Relaxed crystal structures

BiAl2Te3 (P-3m1), relaxed in r2SCAN+D4:
{"group": "P-3m1", "cell": {"a": 4.129, "c": 26}, "sites": [["Bi", "2d", "1/3", "2/3", 0.0342], ["Te", "2c", 0, 0, 0.1718], ["Al", "2d", "2/3", "1/3", 0.2186], ["Te", "2d", "2/3", "1/3", 0.3163], ["Al", "2c", 0, 0, 0.3813], ["Te", "2d", "1/3", "2/3", 0.433]]}

YBiAlTe3 (P-3m1), relaxed in r2SCAN+D4:
{"group": "P-3m1", "cell": {"a": 4.315, "c": 25.963}, "sites": [["Bi", "2d", "1/3", "2/3", 0.0326], ["Te", "2c", 0, 0, 0.1585], ["Al", "2d", "2/3", "1/3", 0.2022], ["Te", "2d", "2/3", "1/3", 0.2992], ["Y", "2c", 0, 0, 0.373], ["Te", "2d", "1/3", "2/3", 0.4347]]}

BiScAlTe3 (P-3m1), relaxed in r2SCAN+D4:
{"group": "P-3m1", "cell": {"a": 4.203, "c": 25.988}, "sites": [["Bi", "2d", "1/3", "2/3", 0.0336], ["Te", "2c", 0, 0, 0.1676], ["Al", "2d", "2/3", "1/3", 0.2132], ["Te", "2d", "2/3", "1/3", 0.3103], ["Sc", "2c", 0, 0, 0.378], ["Te", "2d", "1/3", "2/3", 0.4351]]}

BiScAlTe3 (R-3m), relaxed in r2SCAN+D4:
{"group": "R-3m", "cell": {"a": 4.21, "c": 77.73}, "sites": [["Bi", "6c", 0, 0, 0.3445], ["Te", "6c", 0, 0, 0.0558], ["Al", "6c", 0, 0, 0.7376], ["Te", "6c", 0, 0, 0.77], ["Sc", "6c", 0, 0, 0.4592], ["Te", "6c", 0, 0, 0.145]]}

BiSc2Te3 (P-3m1), relaxed in r2SCAN+D4:
{"group": "P-3m1", "cell": {"a": 4.149, "c": 25.314}, "sites": [["Bi", "2d", "1/3", "2/3", 0.0357], ["Te", "2c", 0, 0, 0.1636], ["Sc", "2d", "2/3", "1/3", 0.2244], ["Te", "2d", "1/3", "2/3", 0.2984], ["Sc", "2c", 0, 0, 0.3734], ["Te", "2d", "2/3", "1/3", 0.4333]]}

ZrPo2Te3 (Cmcm), relaxed in optB88-vdW:
{"group": "Cmcm", "cell": {"a": 4.076, "b": 14.744, "c": 14.413}, "sites": [["Zr", "4c", 0, 0.1867, 0.25], ["Te", "4c", 0, 0.8374, 0.25], ["Po", "8f", 0, 0.2968, 0.0654], ["Te", "8f", 0, 0.4261, 0.6525]]}

ThPo2Te3 (Cmcm), relaxed in r2SCAN+D4:
{"group": "Cmcm", "cell": {"a": 4.365, "b": 15.515, "c": 14.477}, "sites": [["Th", "4c", 0, 0.172, 0.25], ["Te", "4c", 0, 0.8213, 0.25], ["Po", "8f", 0, 0.2909, 0.0604], ["Te", "8f", 0, 0.4481, 0.6539]]}

Bi2AlTe3 (P-3m1), relaxed in r2SCAN+D4:
{"group": "P-3m1", "cell": {"a": 4.312, "c": 26.169}, "sites": [["Bi", "2d", "1/3", "2/3", 0.0324], ["Te", "2c", 0, 0, 0.1565], ["Al", "2d", "2/3", "1/3", 0.1999], ["Te", "2d", "2/3", "1/3", 0.2963], ["Bi", "2c", 0, 0, 0.3729], ["Te", "2d", "1/3", "2/3", 0.4401]]}

LuBiAlTe3 (P-3m1), relaxed in r2SCAN+D4:
{"group": "P-3m1", "cell": {"a": 4.271, "c": 26.028}, "sites": [["Bi", "2d", "1/3", "2/3", 0.0329], ["Te", "2c", 0, 0, 0.1619], ["Al", "2d", "2/3", "1/3", 0.2062], ["Te", "2d", "2/3", "1/3", 0.3031], ["Lu", "2c", 0, 0, 0.3744], ["Te", "2d", "1/3", "2/3", 0.4341]]}

LuBiAlTe3 (P-3m1), relaxed in optB88-vdW:
{"group": "P-3m1", "cell": {"a": 4.309, "c": 25.635}, "sites": [["Bi", "2d", "1/3", "2/3", 0.0337], ["Te", "2c", 0, 0, 0.1564], ["Al", "2d", "2/3", "1/3", 0.2023], ["Te", "2d", "2/3", "1/3", 0.302], ["Lu", "2c", 0, 0, 0.3742], ["Te", "2d", "1/3", "2/3", 0.4351]]}
